Relaxed surfaces of NiLi2Mo3N6 (P63/mcm)

Miller indices refer to the conventional cell with roughly a = 5.0 Å, c = 10.4 Å. A slab's termination, or an adsorbate's site, needn't be the most stable one. Unless it was free, the lattice is the bulk crystal's, which may come from another functional.

A (0001) slab (8 Li, 12 Mo, 24 N and 4 Ni atoms, net moment 1.1 μB), relaxed in r2SCAN:
48
Lattice="4.9915 0 0 0 8.6455 0 0 0 24.8717" pbc="T T F"
Ni 4.929 0 7.603
Li 4.987 2.889 7.591
Li 4.987 5.757 7.591
N 0.794 1.396 8.585
N 0.848 4.323 8.599
N 0.794 7.25 8.585
N 3.373 0 8.667
N 3.358 2.878 8.681
N 3.358 5.767 8.681
Mo 1.696 0 9.845
Mo 1.688 2.882 9.802
Mo 1.688 5.764 9.802
Mo 4.143 1.467 9.917
Mo 4.173 4.323 9.864
Mo 4.143 7.179 9.917
N 3.362 0 11.129
N 0.826 1.397 11.079
N 3.281 2.942 11.128
N 0.923 4.323 11.071
N 3.281 5.704 11.128
N 0.826 7.248 11.079
Ni 0.019 0 12.431
Li 2.48 1.444 12.438
Li 0.016 2.879 12.433
Ni 2.477 4.323 12.441
Li 0.016 5.766 12.433
Li 2.48 7.202 12.438
N 4.206 1.381 13.744
N 4.125 4.323 13.743
N 4.206 7.265 13.744
N 1.573 0 13.801
N 1.669 2.925 13.793
N 1.669 5.72 13.793
Mo 3.314 0 15.007
Mo 3.344 2.856 14.954
Mo 0.8 4.323 15.027
Mo 3.344 5.79 14.954
Mo 0.807 1.441 15.069
Mo 0.807 7.205 15.069
N 4.129 1.445 16.191
N 4.114 4.323 16.205
N 4.129 7.201 16.191
N 1.647 0 16.273
N 1.702 2.927 16.287
N 1.702 5.718 16.287
Li 2.5 1.434 17.281
Ni 2.559 4.323 17.269
Li 2.5 7.211 17.281

A (0001) slab (4 Li, 6 Mo, 12 N and 2 Ni atoms, net moment 0.7 μB), relaxed in r2SCAN with the first 12 atoms held:
24
Lattice="4.9915 0 0 -2.4957 4.3227 0 0 0 23.5441" pbc="T T F"
N 1.589 0 9.781
N -0.794 1.376 9.781
N 1.701 2.947 9.781
Ni 0 0 11.108
Li 2.496 1.441 11.108
Li 0 2.882 11.108
N 3.403 0 12.436
N 0.794 1.376 12.436
N -1.701 2.947 12.436
Mo 1.683 0 13.681
Mo -0.842 1.458 13.681
Mo 1.654 2.865 13.681
N 1.639 0 7.395
N -0.819 1.419 7.395
N 1.676 2.904 7.395
Mo 3.322 0 8.463
Mo 0.835 1.446 8.463
Mo -1.661 2.877 8.463
N 3.349 0 14.988
N 0.821 1.422 14.988
N -1.675 2.901 14.988
Ni 0 0 15.972
Li 2.496 1.441 15.997
Li 0 2.882 15.997

A (10-13) slab (16 Li, 24 Mo, 48 N and 8 Ni atoms, net moment 0.1 μB), relaxed in r2SCAN with the first 37 atoms held:
96
Lattice="4.9915 0 0 2.4957 16.5558 0 0 0 25.225" pbc="T T F"
N 1.701 7.881 10.585
Ni 2.496 9.784 10.769
N 3.29 11.687 10.954
Mo 4.15 13.627 11.004
N 3.403 15.543 11.073
Li 4.991 0.942 11.217
N 4.197 2.946 11.321
Mo 3.308 4.798 11.441
N 4.197 6.65 11.561
Li 4.991 8.655 11.665
N 5.899 10.609 11.809
Mo 6.646 12.525 11.878
N 5.786 14.466 11.928
Ni 4.991 16.369 12.113
N 1.701 1.716 12.297
Mo 0.842 3.656 12.347
N 1.589 5.572 12.416
Li 2.496 7.526 12.561
N 3.29 9.531 12.664
Mo 4.179 11.383 12.785
N 3.29 13.235 12.905
Li 2.496 15.24 13.008
N 4.084 0.638 13.153
Mo 3.337 2.554 13.222
N 4.197 4.495 13.272
Ni 4.991 6.398 13.456
N 5.786 8.301 13.641
Mo 1.654 10.241 13.691
N 5.899 12.157 13.76
Li 4.991 14.111 13.904
N 4.197 16.116 14.008
Mo 0.812 1.412 14.128
N 1.701 3.264 14.248
Li 2.496 5.269 14.352
N 3.403 7.223 14.496
Mo 4.15 9.139 14.566
N 3.29 11.08 14.615
N 0.349 0.453 6.708
Mo 1.342 1.931 7.537
N 0.784 3.606 7.5
Li 5.13 5.582 7.651
N 4.294 7.621 7.774
N 1.735 9.551 7.835
N 3.132 1.855 7.941
N 4.149 11.287 7.889
Mo 3.576 9.596 8.008
Mo 4.146 0.21 8.083
Ni 4.817 13.057 8.188
N 5.673 15.057 8.158
Li 2.439 4.477 8.575
N 1.722 6.366 8.624
Mo 5.891 8.137 8.769
Li 2.525 12.141 9.051
N 3.343 13.999 9.123
N 0.665 1.203 9.198
Mo 4.118 15.84 9.265
Ni 5.037 3.201 9.419
N 4.185 5.122 9.548
Mo 3.375 7.048 9.643
N 4.154 9.041 9.78
N 5.796 12.86 9.944
Li 4.926 10.968 10.016
Mo 6.627 14.741 10.051
N 3.241 0.07 10.163
Li 2.535 2.023 10.433
N 1.617 4.015 10.452
Mo 5.831 5.925 10.55
Ni 2.552 13.051 14.736
Mo 3.344 0.287 15.022
N 6.717 14.902 14.972
N 4.095 2.208 15.137
Li 4.93 4.09 15.189
N 5.772 6.04 15.299
Mo 1.671 7.99 15.517
Li 4.915 11.834 15.542
N 5.798 9.877 15.637
N 4.176 13.76 15.782
Mo 3.369 15.729 15.936
N 1.72 1.094 16.032
Ni 2.479 3.135 16.114
Mo 4.166 6.902 16.333
N 3.291 5.102 16.506
N 3.376 8.742 16.478
Li 2.505 10.634 16.5
Mo 5.909 14.607 16.777
Li 5.093 1.909 16.879
N 6.7 16.444 16.939
Mo 1.529 5.444 16.995
N 0.896 3.793 17.247
Ni 4.755 9.843 17.313
N 5.764 7.37 17.368
Mo 3.53 13.24 17.573
N 4.102 11.54 17.682
Li 2.535 0.405 17.843
N 4.293 15.142 17.808
N 6.692 13.291 17.861

A (11-22) slab (20 Li, 30 Mo, 60 N and 10 Ni atoms, net moment 0.8 μB), relaxed in r2SCAN with the first 42 atoms held:
120
Lattice="8.6455 0 0 0 11.4383 0 0 0 26.1503" pbc="T T F"
N 1.376 0.911 10.965
N 7.27 0.911 10.965
N 4.323 0.861 11.066
Mo 0 10.841 11.221
Mo 2.865 10.853 11.195
Mo 5.781 10.853 11.195
N 4.323 6.283 11.68
N 1.376 6.234 11.781
N 7.27 6.234 11.781
N 2.947 9.019 12.124
N 5.699 9.019 12.124
N 0 8.97 12.225
Mo 1.458 4.4 12.71
Mo 4.323 4.412 12.683
Mo 7.188 4.4 12.71
N 0 2.953 12.838
N 2.947 2.904 12.94
N 5.699 2.904 12.94
Li 1.441 1.363 13.075
Ni 4.323 1.363 13.075
Li 7.205 1.363 13.075
Ni 0 7.082 13.075
Li 2.882 7.082 13.075
Li 5.764 7.082 13.075
N 2.947 11.26 13.211
N 5.699 11.26 13.211
N 0 11.211 13.312
Mo 1.458 9.764 13.441
Mo 7.188 9.764 13.441
Mo 4.323 9.751 13.467
N 0 5.194 13.925
N 2.947 5.145 14.027
N 5.699 5.145 14.027
N 1.376 7.93 14.369
N 7.27 7.93 14.369
N 4.323 7.881 14.471
Mo 0 3.323 14.929
Mo 2.865 3.31 14.955
Mo 5.781 3.31 14.955
N 4.323 1.864 15.084
N 1.376 1.815 15.185
N 7.27 1.815 15.185
N 5.646 7.399 7.109
N 0.169 7.759 7.275
N 5.744 0.7 7.947
N 0.111 10.924 7.909
N 2.848 5.145 8.174
Mo 4.478 6.439 8.19
Mo 1.338 6.585 8.245
Mo 7.198 6.708 8.212
N 5.805 5.051 8.436
N 8.62 5.21 8.385
Li 1.336 3.529 8.525
N 2.905 1.902 8.571
Li 7.297 3.655 8.605
Ni 3.912 3.543 8.706
Ni 0.029 9.138 8.705
Li 5.749 9.195 8.685
Mo 7.361 0.467 8.864
N 8.582 1.959 8.852
Li 2.892 9.275 8.868
Mo 1.442 0.53 9.011
Mo 4.253 0.679 9.077
N 2.93 7.353 9.345
N 5.758 7.31 9.576
N 8.595 7.407 9.583
N 1.431 10.103 9.884
N 7.263 10.106 9.853
N 4.338 10.153 9.862
Mo 2.863 5.489 10.445
Mo 0.002 5.505 10.473
Mo 5.783 5.462 10.473
N 4.295 4.012 10.59
N 1.409 4.006 10.655
N 7.253 3.981 10.674
Ni 8.62 2.444 10.832
Li 2.835 2.476 10.945
Li 1.445 8.167 10.937
Ni 4.304 8.152 10.864
Li 7.188 8.16 10.942
Li 5.782 2.471 10.992
Li 2.835 0.249 15.205
Li 5.782 0.255 15.158
Li 1.445 5.997 15.213
Li 7.188 6.004 15.208
Ni 8.62 0.281 15.319
Ni 4.304 6.012 15.286
N 1.409 10.158 15.495
N 7.253 10.183 15.476
N 4.295 10.152 15.56
Mo 0.002 8.659 15.677
Mo 2.863 8.674 15.706
Mo 5.783 8.701 15.677
N 4.338 4.011 16.288
N 1.431 4.061 16.266
N 7.263 4.058 16.297
N 8.595 6.757 16.567
N 5.758 6.853 16.575
N 2.93 6.811 16.805
Mo 4.253 2.046 17.073
Mo 1.442 2.195 17.14
N 8.582 0.767 17.299
Mo 7.361 2.258 17.286
Li 2.892 4.889 17.282
Ni 0.029 5.026 17.446
Ni 3.912 10.62 17.444
Li 5.749 4.969 17.465
Li 7.297 10.508 17.546
N 2.905 0.824 17.579
Li 1.336 10.635 17.626
N 5.805 9.112 17.714
N 8.62 8.954 17.765
Mo 7.198 7.456 17.939
Mo 1.338 7.579 17.905
Mo 4.478 7.724 17.961
N 2.848 9.019 17.976
N 5.744 2.026 18.203
N 0.111 3.24 18.242
N 0.169 6.404 18.875
N 5.646 6.764 19.042

A (11-23) slab (24 Li, 36 Mo, 72 N and 12 Ni atoms, net moment 1.8 μB), relaxed in r2SCAN with the first 51 atoms held:
144
Lattice="8.6455 0 0 4.3227 12.727 0 0 0 26.5979" pbc="T T F"
N 7.27 8.929 11.235
N 10.021 8.929 11.235
N 4.323 8.862 11.326
Ni 4.323 6.854 11.83
Li 7.205 6.854 11.83
Li 10.086 6.854 11.83
N 4.323 4.846 12.334
N 7.27 4.78 12.425
N 10.021 4.78 12.425
Mo 5.781 9.43 12.663
Mo 8.645 9.413 12.687
Mo 11.51 9.43 12.663
N 7.27 10.943 12.7
N 10.021 10.943 12.7
N 4.323 10.876 12.792
Li 5.764 12.484 12.839
Ni 8.645 12.484 12.839
Li 11.527 12.484 12.839
N 8.645 1.364 12.887
N 2.947 1.297 12.978
N 5.699 1.297 12.978
Mo 1.458 2.81 13.015
Mo 4.323 2.827 12.992
Mo 7.188 2.81 13.015
N 8.645 7.394 13.345
N 2.947 7.46 13.253
N 5.699 7.46 13.253
Li 2.882 5.386 13.848
Li 5.764 5.386 13.848
Ni 8.645 5.386 13.848
N 2.947 3.311 14.443
N 5.699 3.311 14.443
N 8.645 3.378 14.352
Mo 4.323 7.944 14.705
Mo 7.188 7.962 14.681
Mo 10.103 7.962 14.681
N 5.699 9.474 14.719
N 11.592 9.474 14.719
N 8.645 9.408 14.81
Ni 4.323 11.015 14.857
Li 7.205 11.015 14.857
Li 10.086 11.015 14.857
N 8.645 12.623 14.905
Mo 2.865 1.342 15.033
Mo 5.781 1.342 15.033
Mo 8.645 1.359 15.01
N 5.699 12.556 14.996
N 11.592 12.556 14.996
N 7.27 5.992 15.272
N 10.021 5.992 15.272
N 4.323 5.926 15.363
N 4.323 11.954 7.404
Li 7.214 9.49 8.107
Li 10.077 9.49 8.107
Ni 4.323 9.415 8.196
N 4.323 7.549 8.262
N 2.847 0.949 8.373
N 5.799 0.949 8.373
N 7.305 7.557 8.483
N 9.986 7.557 8.483
N 8.645 4.515 8.691
Mo 5.688 12.398 8.659
Mo 11.603 12.398 8.659
Li 1.414 2.807 8.757
Ni 4.323 2.788 8.808
Li 7.231 2.807 8.757
N 2.925 4.368 8.821
N 5.72 4.368 8.821
Mo 8.645 12.629 8.845
Mo 7.176 5.829 9.043
Mo 10.115 5.829 9.043
N 8.645 1.09 9.072
Mo 4.323 5.923 9.067
N 8.645 10.574 9.072
N 5.751 10.382 9.169
N 11.54 10.382 9.169
Ni 8.645 8.168 9.837
Li 2.82 8.227 9.943
Li 5.825 8.227 9.943
N 8.645 6.265 10.446
N 2.911 6.253 10.481
N 5.735 6.253 10.481
Mo 7.191 10.901 10.626
Mo 10.1 10.901 10.626
Mo 4.323 10.836 10.684
N 5.702 12.382 10.704
N 11.589 12.382 10.704
N 8.645 12.46 10.741
N 4.323 2.806 10.841
Ni 8.645 1.196 10.91
N 1.383 2.768 10.918
N 7.263 2.768 10.918
Li 2.828 1.256 10.955
Li 5.817 1.256 10.955
Mo 2.87 4.252 10.991
Mo 5.775 4.252 10.991
Mo 8.645 4.275 10.991
Li 1.487 3.901 15.831
Li 7.159 3.901 15.831
Ni 4.323 3.94 15.852
N 4.323 1.892 16.43
N 1.394 1.833 16.479
N 7.252 1.833 16.479
Mo 2.854 6.531 16.709
Mo 5.791 6.531 16.709
Mo 8.645 6.506 16.719
Li 5.797 9.522 16.745
Li 11.494 9.522 16.745
N 4.323 7.988 16.815
N 7.321 8.062 16.77
N 9.97 8.062 16.77
Ni 8.645 9.575 16.849
N 4.323 11.05 16.919
N 7.331 10.999 16.98
N 9.96 10.999 16.98
Mo 5.76 12.562 17.023
Mo 8.645 12.623 17.023
Mo 11.531 12.562 17.023
N 2.962 4.559 17.354
N 5.684 4.559 17.354
Ni 8.645 2.307 17.818
N 8.645 4.223 17.794
Li 2.874 2.327 17.882
Li 5.772 2.327 17.882
N 2.842 0.283 18.496
N 5.804 0.283 18.496
N 8.645 0.282 18.46
Mo 4.323 5.1 18.834
Mo 7.074 5.117 18.755
Mo 10.217 5.117 18.755
N 2.977 6.666 18.778
N 5.669 6.666 18.778
Ni 4.323 8.269 18.84
N 8.645 6.487 18.908
Li 7.178 7.97 18.92
Li 10.113 7.97 18.92
Mo 4.323 10.989 18.859
Mo 7.302 11.173 18.961
Mo 9.989 11.173 18.961
N 5.798 9.873 19.173
N 11.493 9.873 19.173
N 2.766 4.298 19.871
N 5.88 4.298 19.871
N 8.645 10.978 20.244
